Relaxed structures: Cmce CoGe2(111) on P63mc AlN(10-10)

2 cells of CoGe2(111) on 6 of AlN(10-10), with [1-10] along [1-210]; the film is strained by +4.6% and −2.1% in the plane and −0.7% along its normal. The learned potential PET-MAD placed the film on the substrate, for up to three pairs of terminations. DFT then relaxed up to 6 Å on each side of the interface, with the rest of the substrate held and the rest of the film rigid, and the same atoms of each slab alone.

The interface (84 Al, 32 Co, 64 Ge and 84 N atoms), relaxed in r2SCAN+rVV10:
264
Lattice="6.2031 0 0 0 14.9154 0 0 0 46.08" pbc="T T F"
N 3.1 3.088 6.627
N 6.202 3.088 6.627
N 3.1 8.06 6.627
N 6.202 8.06 6.627
N 3.1 13.032 6.627
N 6.202 13.032 6.627
Al 3.099 4.838 6.823
Al 6.2 4.838 6.823
Al 3.099 9.81 6.823
Al 6.2 9.81 6.823
Al 3.099 14.782 6.823
Al 6.2 14.782 6.823
Al 1.55 2.504 7.393
Al 4.652 2.504 7.393
Al 1.55 7.476 7.393
Al 4.652 7.476 7.393
Al 1.55 12.448 7.393
Al 4.652 12.448 7.393
N 1.548 0.605 7.456
N 4.65 0.605 7.456
N 1.548 5.576 7.456
N 4.65 5.576 7.456
N 1.548 10.548 7.456
N 4.65 10.548 7.456
N 1.55 3.065 9.266
N 4.651 3.065 9.266
Al 1.55 4.949 9.302
Al 4.651 4.949 9.302
N 1.55 8.037 9.266
N 4.651 8.037 9.266
Al 1.55 9.921 9.302
Al 4.651 9.921 9.302
N 1.55 13.008 9.266
N 4.651 13.008 9.266
Al 1.55 14.893 9.302
Al 4.651 14.893 9.302
Al 3.101 2.49 10.149
Al 6.202 2.49 10.149
Al 3.101 7.461 10.149
Al 6.202 7.461 10.149
Al 3.101 12.433 10.149
Al 6.202 12.433 10.149
N 3.1 0.586 10.152
N 6.202 0.586 10.152
N 3.1 5.558 10.152
N 6.202 5.558 10.152
N 3.1 10.53 10.152
N 6.202 10.53 10.152
N 0 3.066 11.947
N 3.102 3.066 11.947
Al 0 4.963 11.947
Al 3.102 4.963 11.947
N 0 8.038 11.947
N 3.102 8.038 11.947
Al 0 9.935 11.947
Al 3.102 9.935 11.947
N 0 13.01 11.947
N 3.102 13.01 11.947
Al 0 14.907 11.947
Al 3.102 14.907 11.947
N 1.551 0.58 12.842
N 4.652 0.58 12.842
Al 1.551 2.478 12.842
Al 4.652 2.478 12.842
N 1.551 5.552 12.842
N 4.652 5.552 12.842
Al 1.551 7.449 12.842
Al 4.652 7.449 12.842
N 1.551 10.524 12.842
N 4.652 10.524 12.842
Al 1.551 12.421 12.842
Al 4.652 12.421 12.842
N 1.551 3.066 14.633
N 4.652 3.066 14.633
Al 1.551 4.963 14.633
Al 4.652 4.963 14.633
N 1.551 8.038 14.633
N 4.652 8.038 14.633
Al 1.551 9.935 14.633
Al 4.652 9.935 14.633
N 1.551 13.01 14.633
N 4.652 13.01 14.633
Al 1.551 14.907 14.633
Al 4.652 14.907 14.633
N 0 0.58 15.528
N 3.102 0.58 15.528
Al 0 2.478 15.528
Al 3.102 2.478 15.528
N 0 5.552 15.528
N 3.102 5.552 15.528
Al 0 7.449 15.528
Al 3.102 7.449 15.528
N 0 10.524 15.528
N 3.102 10.524 15.528
Al 0 12.421 15.528
Al 3.102 12.421 15.528
N 0 3.066 17.319
N 3.102 3.066 17.319
Al 0 4.963 17.319
Al 3.102 4.963 17.319
N 0 8.038 17.319
N 3.102 8.038 17.319
Al 0 9.935 17.319
Al 3.102 9.935 17.319
N 0 13.01 17.319
N 3.102 13.01 17.319
Al 0 14.907 17.319
Al 3.102 14.907 17.319
N 1.551 0.58 18.214
N 4.652 0.58 18.214
Al 1.551 2.478 18.214
Al 4.652 2.478 18.214
N 1.551 5.552 18.214
N 4.652 5.552 18.214
Al 1.551 7.449 18.214
Al 4.652 7.449 18.214
N 1.551 10.524 18.214
N 4.652 10.524 18.214
Al 1.551 12.421 18.214
Al 4.652 12.421 18.214
Al 1.554 -0.001 19.996
N 1.557 3.071 20.016
N 4.661 3.067 20.012
Al 1.578 4.971 20.022
Al 4.667 4.962 20.014
N 1.564 8.024 20.026
N 4.641 8.029 20.007
Al 1.549 9.922 20.002
Al 4.637 9.922 19.992
N 1.546 13.014 20.008
N 4.643 13.017 20.002
Al 4.644 14.914 19.987
N 3.107 0.595 20.893
N 6.194 0.596 20.859
Al 0.006 2.499 20.926
Al 3.108 2.499 20.913
N 0.018 5.531 20.914
N 3.136 5.55 20.936
Al 6.193 7.421 20.882
N 3.096 10.508 20.91
N 6.187 10.531 20.855
Al 3.099 12.407 20.891
Al 6.189 12.415 20.884
Al 3.117 7.44 20.963
N 6.148 8.04 22.631
Al 6.148 9.903 22.61
Al 6.178 14.903 22.602
N 3.12 3.091 22.701
Al 0.056 4.973 22.731
Al 3.09 9.892 22.712
N 3.082 13.025 22.675
N 6.181 13.016 22.689
Al 3.108 14.912 22.661
N 6.199 3.079 22.754
Al 3.172 4.988 22.759
N 3.133 8.024 22.814
N 1.512 0.676 23.42
N 1.619 5.643 23.535
N 1.492 10.465 23.482
N 4.632 10.546 23.513
Al 1.531 12.345 23.521
N 4.679 0.565 23.567
Al 1.465 7.507 23.575
Al 4.613 12.436 23.632
Al 4.637 2.488 23.66
Al 1.572 2.622 23.696
N 4.739 5.515 23.657
Al 4.728 7.418 23.76
Ge 1.393 0.041 25.138
Ge 4.769 14.581 25.328
Ge 1.137 9.742 25.353
Ge 4.978 10.48 25.442
Ge 5.276 5.337 25.621
Ge 1.729 5.913 25.617
Ge 3.196 2.45 25.894
Co 6.106 7.665 25.937
Ge 2.176 12.666 25.917
Co 1.192 3.737 26.213
Co 4.469 12.553 26.255
Co 2.966 0.132 26.625
Co 3.75 6.657 26.878
Co 5.148 3.218 26.987
Co 2.417 10.582 27.043
Co 0.318 14.377 26.999
Ge 4.19 8.909 27.175
Ge 1.058 1.718 27.351
Ge 3.14 4.487 27.545
Ge 1.718 8.185 27.525
Ge 0.206 12.059 27.592
Ge 4.783 0.98 27.761
Ge 0.497 4.439 28.446
Ge 5.725 6.742 28.37
Ge 3.662 11.892 28.521
Ge 2.55 14.129 28.638
Ge 4.548 3.026 29.416
Ge 3.053 6.64 29.369
Ge 1.53 10.371 29.353
Ge 5.085 9.435 29.538
Ge 6.11 14.111 29.45
Ge 1.896 2.003 29.671
Co 0.997 8.073 29.848
Co 5.677 11.749 29.848
Co 2.52 4.342 29.861
Co 4.087 0.679 29.953
Co 4.944 7.304 30.737
Co 1.843 14.762 30.737
Co 0.295 3.593 30.764
Co 3.397 11.051 30.764
Ge 0.867 5.942 30.987
Ge 3.969 13.4 30.987
Ge 6.015 1.288 31.229
Ge 2.913 8.746 31.229
Ge 4.464 4.994 31.254
Ge 1.362 12.452 31.254
Ge 3.334 1.193 32.163
Ge 2.325 3.502 32.163
Ge 0.232 8.651 32.163
Ge 5.427 10.96 32.163
Ge 5.85 3.408 33.097
Ge 4.3 7.16 33.073
Ge 2.748 10.866 33.097
Ge 1.198 14.617 33.073
Ge 1.69 6.214 33.337
Ge 4.791 13.672 33.337
Co 5.364 1.103 33.564
Co 3.815 4.848 33.591
Co 2.263 8.561 33.564
Co 0.713 12.306 33.591
Co 3.114 0.342 34.417
Co 1.57 4.038 34.398
Co 0.012 7.799 34.417
Co 4.672 11.496 34.398
Ge 3.736 2.683 34.733
Ge 0.634 10.141 34.733
Ge 5.766 5.472 34.837
Ge 2.664 12.93 34.837
Ge 1.108 1.731 34.916
Ge 4.21 9.189 34.916
Ge 5.13 0.222 35.825
Ge 2.028 7.68 35.825
Ge 3.003 5.366 35.87
Ge 6.105 12.824 35.87
Ge 2.407 0.096 36.736
Ge 0.872 3.88 36.742
Ge 5.509 7.554 36.736
Ge 3.973 11.338 36.742
Co 5.045 5.252 37.069
Co 1.944 12.71 37.069
Co 0.441 1.562 37.205
Ge 4.567 2.92 37.152
Co 3.543 9.02 37.205
Ge 1.466 10.378 37.152
Co 4.33 0.698 37.982
Co 1.228 8.156 37.982
Co 2.792 4.484 38.08
Co 5.893 11.942 38.08
Ge 2.411 2.158 38.456
Ge 0.751 5.873 38.545
Ge 5.512 9.616 38.456
Ge 3.852 13.331 38.545
Ge 3.31 7.117 38.593
Ge 0.209 14.574 38.593
Ge 4.595 5.216 39.462
Ge 1.493 12.674 39.462

The strained slab of Cmce CoGe2(111) alone (32 Co and 64 Ge atoms), relaxed in r2SCAN+rVV10:
96
Lattice="6.2031 0 0 0 14.9154 0 0 0 28" pbc="T T F"
Ge 4.244 6.922 6.626
Ge 1.143 14.379 6.627
Ge 5.504 4.955 7.517
Ge 2.403 12.411 7.516
Ge 1.841 6.252 7.615
Ge 4.943 13.709 7.615
Ge 3.32 2.511 7.724
Ge 0.219 9.969 7.724
Co 2.925 0.167 8.075
Co 6.027 7.625 8.075
Co 1.372 3.964 8.17
Co 4.474 11.421 8.17
Ge 1.147 1.748 9.033
Co 5.283 3.091 8.953
Co 3.805 6.864 9.024
Ge 4.249 9.206 9.033
Co 2.182 10.549 8.953
Co 0.703 14.322 9.025
Ge 4.847 0.785 9.43
Ge 3.318 4.581 9.43
Ge 1.746 8.242 9.43
Ge 0.217 12.039 9.43
Ge 0.588 4.449 10.328
Ge 5.809 6.755 10.294
Ge 3.69 11.907 10.328
Ge 2.707 14.213 10.294
Ge 4.612 2.934 11.26
Ge 3.058 6.657 11.307
Ge 1.51 10.391 11.26
Ge 6.159 14.115 11.307
Ge 1.985 1.997 11.424
Ge 5.086 9.454 11.424
Co 2.585 4.341 11.744
Co 5.687 11.799 11.744
Co 4.117 0.632 11.754
Co 1.016 8.09 11.754
Co 0.346 3.572 12.602
Co 4.995 7.283 12.574
Co 3.447 11.03 12.602
Co 1.893 14.74 12.574
Ge 0.918 5.921 12.824
Ge 4.02 13.378 12.824
Ge 6.066 1.267 13.066
Ge 4.514 4.973 13.091
Ge 2.964 8.724 13.066
Ge 1.413 12.43 13.091
Ge 3.385 1.172 14.001
Ge 2.376 3.481 14
Ge 0.283 8.63 14.001
Ge 5.477 10.938 14
Ge 5.901 3.387 14.934
Ge 4.351 7.138 14.911
Ge 2.799 10.845 14.934
Ge 1.249 14.596 14.911
Ge 1.74 6.193 15.174
Ge 4.842 13.65 15.174
Co 5.415 1.082 15.402
Co 3.866 4.827 15.428
Co 2.313 8.539 15.402
Co 0.764 12.285 15.428
Co 1.621 4.017 16.235
Co 4.722 11.474 16.235
Co 3.164 0.32 16.254
Co 0.063 7.778 16.254
Ge 3.787 2.662 16.571
Ge 0.685 10.119 16.571
Ge 5.817 5.45 16.674
Ge 2.715 12.908 16.674
Ge 1.159 1.71 16.753
Ge 4.26 9.167 16.753
Ge 5.181 0.201 17.662
Ge 3.054 5.344 17.707
Ge 2.079 7.658 17.662
Ge 6.156 12.802 17.707
Ge 2.458 0.074 18.574
Ge 0.922 3.859 18.579
Ge 5.56 7.532 18.574
Ge 4.024 11.317 18.579
Co 5.096 5.231 18.906
Co 1.994 12.688 18.906
Co 0.492 1.541 19.043
Ge 4.618 2.899 18.989
Co 3.593 8.998 19.043
Ge 1.517 10.357 18.989
Co 4.381 0.677 19.819
Co 1.279 8.134 19.819
Co 2.842 4.463 19.917
Co 5.944 11.921 19.917
Ge 2.462 2.137 20.294
Ge 5.563 9.594 20.294
Ge 0.802 5.852 20.383
Ge 3.361 7.095 20.43
Ge 3.903 13.31 20.383
Ge 0.259 14.553 20.43
Ge 4.645 5.194 21.299
Ge 1.544 12.652 21.299

The interface (84 Al, 32 Co, 64 Ge and 84 N atoms), relaxed in r2SCAN+rVV10:
264
Lattice="6.2031 0 0 0 14.9154 0 0 0 46.08" pbc="T T F"
N 3.1 3.088 6.85
N 6.202 3.088 6.85
N 3.1 8.06 6.85
N 6.202 8.06 6.85
N 3.1 13.032 6.85
N 6.202 13.032 6.85
Al 3.099 4.838 7.047
Al 6.2 4.838 7.047
Al 3.099 9.81 7.047
Al 6.2 9.81 7.047
Al 3.099 14.782 7.047
Al 6.2 14.782 7.047
Al 1.55 2.504 7.617
Al 4.652 2.504 7.617
Al 1.55 7.476 7.617
Al 4.652 7.476 7.617
Al 1.55 12.448 7.617
Al 4.652 12.448 7.617
N 1.548 0.605 7.68
N 4.65 0.605 7.68
N 1.548 5.576 7.68
N 4.65 5.576 7.68
N 1.548 10.548 7.68
N 4.65 10.548 7.68
N 1.55 3.065 9.49
N 4.651 3.065 9.49
Al 1.55 4.949 9.526
Al 4.651 4.949 9.526
N 1.55 8.037 9.49
N 4.651 8.037 9.49
Al 1.55 9.921 9.526
Al 4.651 9.921 9.526
N 1.55 13.008 9.49
N 4.651 13.008 9.49
Al 1.55 14.893 9.526
Al 4.651 14.893 9.526
N 3.1 0.586 10.376
N 6.202 0.586 10.376
Al 3.101 2.49 10.372
Al 6.202 2.49 10.372
N 3.1 5.558 10.376
N 6.202 5.558 10.376
Al 3.101 7.461 10.372
Al 6.202 7.461 10.372
N 3.1 10.53 10.376
N 6.202 10.53 10.376
Al 3.101 12.433 10.372
Al 6.202 12.433 10.372
N 0 3.066 12.171
N 3.102 3.066 12.171
Al 0 4.963 12.171
Al 3.102 4.963 12.171
N 0 8.038 12.171
N 3.102 8.038 12.171
Al 0 9.935 12.171
Al 3.102 9.935 12.171
N 0 13.01 12.171
N 3.102 13.01 12.171
Al 0 14.907 12.171
Al 3.102 14.907 12.171
N 1.551 0.58 13.066
N 4.652 0.58 13.066
Al 1.551 2.478 13.066
Al 4.652 2.478 13.066
N 1.551 5.552 13.066
N 4.652 5.552 13.066
Al 1.551 7.449 13.066
Al 4.652 7.449 13.066
N 1.551 10.524 13.066
N 4.652 10.524 13.066
Al 1.551 12.421 13.066
Al 4.652 12.421 13.066
N 1.551 3.066 14.857
N 4.652 3.066 14.857
Al 1.551 4.963 14.857
Al 4.652 4.963 14.857
N 1.551 8.038 14.857
N 4.652 8.038 14.857
Al 1.551 9.935 14.857
Al 4.652 9.935 14.857
N 1.551 13.01 14.857
N 4.652 13.01 14.857
Al 1.551 14.907 14.857
Al 4.652 14.907 14.857
N 0 0.58 15.752
N 3.102 0.58 15.752
Al 0 2.478 15.752
Al 3.102 2.478 15.752
N 0 5.552 15.752
N 3.102 5.552 15.752
Al 0 7.449 15.752
Al 3.102 7.449 15.752
N 0 10.524 15.752
N 3.102 10.524 15.752
Al 0 12.421 15.752
Al 3.102 12.421 15.752
N 0 3.066 17.543
N 3.102 3.066 17.543
Al 0 4.963 17.543
Al 3.102 4.963 17.543
N 0 8.038 17.543
N 3.102 8.038 17.543
Al 0 9.935 17.543
Al 3.102 9.935 17.543
N 0 13.01 17.543
N 3.102 13.01 17.543
Al 0 14.907 17.543
Al 3.102 14.907 17.543
N 1.551 0.58 18.438
N 4.652 0.58 18.438
Al 1.551 2.478 18.438
Al 4.652 2.478 18.438
N 1.551 5.552 18.438
N 4.652 5.552 18.438
Al 1.551 7.449 18.438
Al 4.652 7.449 18.438
N 1.551 10.524 18.438
N 4.652 10.524 18.438
Al 1.551 12.421 18.438
Al 4.652 12.421 18.438
Al 4.661 -0.001 20.24
N 1.569 3.062 20.232
N 4.676 3.056 20.246
Al 1.576 4.963 20.241
Al 4.679 4.956 20.242
N 1.552 8.042 20.217
N 4.654 8.045 20.197
Al 1.515 9.944 20.233
Al 4.638 9.944 20.227
N 1.521 13.02 20.226
N 4.645 13.019 20.24
Al 1.549 14.913 20.241
N 3.111 0.598 21.134
Al 0.031 2.471 21.137
Al 3.114 2.495 21.136
N 0.03 5.547 21.134
N 3.133 5.542 21.145
Al 3.117 7.433 21.066
Al 6.197 7.44 21.068
N 3.074 10.538 21.089
Al 3.071 12.423 21.091
N 0.005 0.567 21.183
N 6.166 10.54 21.152
Al 6.19 12.427 21.161
N 3.164 8.083 22.818
N 6.153 8.081 22.814
N 0.081 3.087 22.931
N 3.122 3.109 22.947
Al 3.038 9.949 22.866
N 3.016 13.013 22.862
Al 3.111 14.889 22.906
Al 0.076 5.004 22.975
Al 3.179 5.009 23.003
Al 6.109 9.953 22.978
N 6.181 12.975 23.011
Al 0.02 14.878 23.001
Al 1.56 7.668 23.6
Al 4.662 7.379 23.683
N 1.594 0.591 23.803
Al 4.688 2.5 23.751
N 4.748 5.543 23.838
N 1.633 5.753 23.758
N 1.489 10.393 23.823
N 4.518 10.57 23.816
Al 4.525 12.43 23.785
N 4.651 0.608 23.855
Al 1.624 2.465 23.875
Al 1.555 12.311 23.945
Ge 3.644 10.499 25.638
Ge 2.062 0.185 25.665
Ge 1.535 6.401 25.661
Ge 4.812 14.171 25.743
Co 1.519 9.157 25.791
Co 4.282 1.508 25.914
Ge 6.2 3.142 25.876
Co 5.537 5.397 25.936
Ge 5.371 7.869 25.97
Co 2.943 12.809 26.037
Co 1.953 2.354 26.748
Co 0.615 13.562 26.765
Ge 3.926 3.752 26.882
Ge 1.173 11.242 26.879
Co 3.447 6.096 27.036
Co 5.355 9.871 27.129
Ge 0.001 0.918 27.351
Ge 3.142 8.412 27.4
Ge 1.506 4.64 27.482
Ge 4.823 12.139 27.48
Ge 3.496 1.088 28.228
Ge 5.638 6.152 28.23
Ge 0.601 8.454 28.231
Ge 2.569 13.649 28.288
Ge 1.355 2.498 29.219
Ge 6.096 13.756 29.193
Ge 4.884 3.467 29.328
Ge 2.894 6.3 29.298
Ge 4.443 10.017 29.276
Ge 1.881 10.964 29.338
Co 5.535 1.127 29.644
Co 0.857 4.802 29.717
Co 2.454 8.616 29.732
Co 4.029 12.343 29.73
Co 3.325 1.919 30.547
Co 4.857 5.671 30.494
Co 0.192 9.368 30.518
Co 1.77 13.105 30.519
Ge 0.785 7.026 30.773
Ge 3.887 14.483 30.773
Ge 1.28 0.516 31.04
Ge 2.831 4.222 31.015
Ge 4.382 7.973 31.04
Ge 5.933 11.679 31.015
Ge 5.345 2.008 31.949
Ge 0.15 4.316 31.949
Ge 2.243 9.465 31.949
Ge 3.252 11.774 31.949
Ge 2.667 2.101 32.883
Ge 4.218 5.808 32.859
Ge 5.768 9.559 32.883
Ge 1.117 13.265 32.859
Ge 1.608 6.754 33.123
Ge 4.709 14.211 33.123
Co 0.631 0.661 33.377
Co 2.181 4.407 33.351
Co 3.733 8.119 33.377
Co 5.282 11.864 33.351
Co 4.584 1.469 34.196
Co 6.14 5.163 34.218
Co 1.482 8.927 34.196
Co 3.039 12.621 34.218
Ge 0.528 2.835 34.482
Ge 3.63 10.293 34.482
Ge 2.578 0.03 34.643
Ge 5.68 7.488 34.643
Ge 4.128 3.782 34.683
Ge 1.027 11.239 34.683
Ge 6.031 0.168 35.614
Ge 1.922 5.26 35.614
Ge 2.929 7.626 35.614
Ge 5.023 12.718 35.614
Ge 3.943 1.622 36.556
Ge 5.492 5.363 36.569
Ge 0.841 9.08 36.556
Ge 2.39 12.82 36.569
Co 1.874 0.234 36.89
Ge 1.336 2.572 36.894
Co 4.975 7.692 36.89
Ge 4.437 10.03 36.894
Co 3.452 3.979 36.955
Co 0.35 11.436 36.955
Co 5.85 0.976 37.938
Co 1.176 4.772 37.905
Ge 3.206 6.15 37.896
Co 2.748 8.434 37.938
Co 4.277 12.229 37.905
Ge 0.104 13.607 37.896
Ge 5.321 3.297 38.443
Ge 0.637 7.1 38.44
Ge 2.219 10.754 38.443
Ge 3.739 14.558 38.44
Ge 1.683 1.004 39.234
Ge 2.695 3.493 39.25
Ge 4.784 8.461 39.234
Ge 5.796 10.95 39.25

The strained slab of Cmce CoGe2(111) alone (32 Co and 64 Ge atoms), relaxed in r2SCAN+rVV10:
96
Lattice="6.2031 0 0 0 14.9154 0 0 0 26.88" pbc="T T F"
Ge 0.097 2.967 6.658
Ge 1.733 6.694 6.681
Ge 3.198 10.424 6.658
Ge 4.835 14.151 6.681
Ge 2.254 0.16 6.827
Ge 5.355 7.617 6.827
Co 4.316 1.509 7.117
Co 5.961 5.317 7.129
Co 1.214 8.967 7.117
Co 2.859 12.775 7.129
Co 2.046 2.314 7.85
Ge 4.104 3.785 7.852
Co 3.693 6.134 7.861
Co 5.148 9.771 7.85
Ge 1.003 11.242 7.852
Co 0.591 13.592 7.861
Ge 0.044 0.941 8.38
Ge 1.639 4.635 8.373
Ge 3.145 8.399 8.38
Ge 4.74 12.092 8.373
Ge 3.562 1.052 9.307
Ge 5.684 6.175 9.313
Ge 0.461 8.51 9.307
Ge 2.582 13.632 9.313
Ge 1.397 2.534 10.192
Ge 2.988 6.28 10.193
Ge 4.498 9.992 10.192
Ge 6.09 13.737 10.193
Ge 4.949 3.486 10.329
Ge 1.848 10.944 10.329
Co 5.582 1.132 10.683
Co 0.957 4.849 10.684
Co 2.48 8.59 10.683
Co 4.058 12.307 10.684
Co 4.908 5.642 11.525
Co 1.807 13.1 11.525
Co 3.34 1.908 11.552
Co 0.239 9.366 11.552
Ge 0.821 7.021 11.765
Ge 3.923 14.478 11.765
Ge 1.316 0.511 12.032
Ge 2.867 4.217 12.007
Ge 4.417 7.969 12.032
Ge 5.968 11.674 12.007
Ge 5.38 2.003 12.94
Ge 0.186 4.312 12.941
Ge 2.279 9.461 12.94
Ge 3.288 11.769 12.941
Ge 2.702 2.096 13.875
Ge 4.254 5.803 13.851
Ge 5.804 9.554 13.875
Ge 1.152 13.261 13.851
Ge 1.643 6.749 14.114
Ge 4.745 14.206 14.114
Co 2.216 4.402 14.342
Co 5.318 11.86 14.342
Co 0.667 0.656 14.368
Co 3.769 8.114 14.368
Co 4.619 1.464 15.188
Co 6.176 5.158 15.21
Co 1.518 8.922 15.188
Co 3.074 12.616 15.21
Ge 0.564 2.83 15.474
Ge 3.665 10.288 15.474
Ge 2.614 0.025 15.635
Ge 5.715 7.483 15.635
Ge 4.164 3.777 15.675
Ge 1.062 11.235 15.675
Ge 6.066 0.163 16.606
Ge 1.957 5.255 16.606
Ge 2.965 7.621 16.606
Ge 5.059 12.713 16.606
Ge 3.978 1.618 17.548
Ge 0.877 9.075 17.548
Ge 5.527 5.358 17.561
Ge 2.426 12.815 17.561
Co 1.909 0.229 17.882
Ge 1.371 2.568 17.886
Co 3.488 3.974 17.946
Co 5.011 7.687 17.882
Ge 4.473 10.025 17.886
Co 0.386 11.432 17.946
Co 5.885 0.972 18.93
Co 1.211 4.767 18.897
Ge 3.241 6.145 18.888
Co 2.784 8.429 18.93
Co 4.313 12.225 18.897
Ge 0.14 13.603 18.888
Ge 5.356 3.292 19.434
Ge 0.673 7.095 19.431
Ge 2.255 10.749 19.434
Ge 3.774 14.553 19.431
Ge 1.718 0.999 20.226
Ge 2.731 3.488 20.242
Ge 4.82 8.457 20.226
Ge 5.832 10.945 20.242
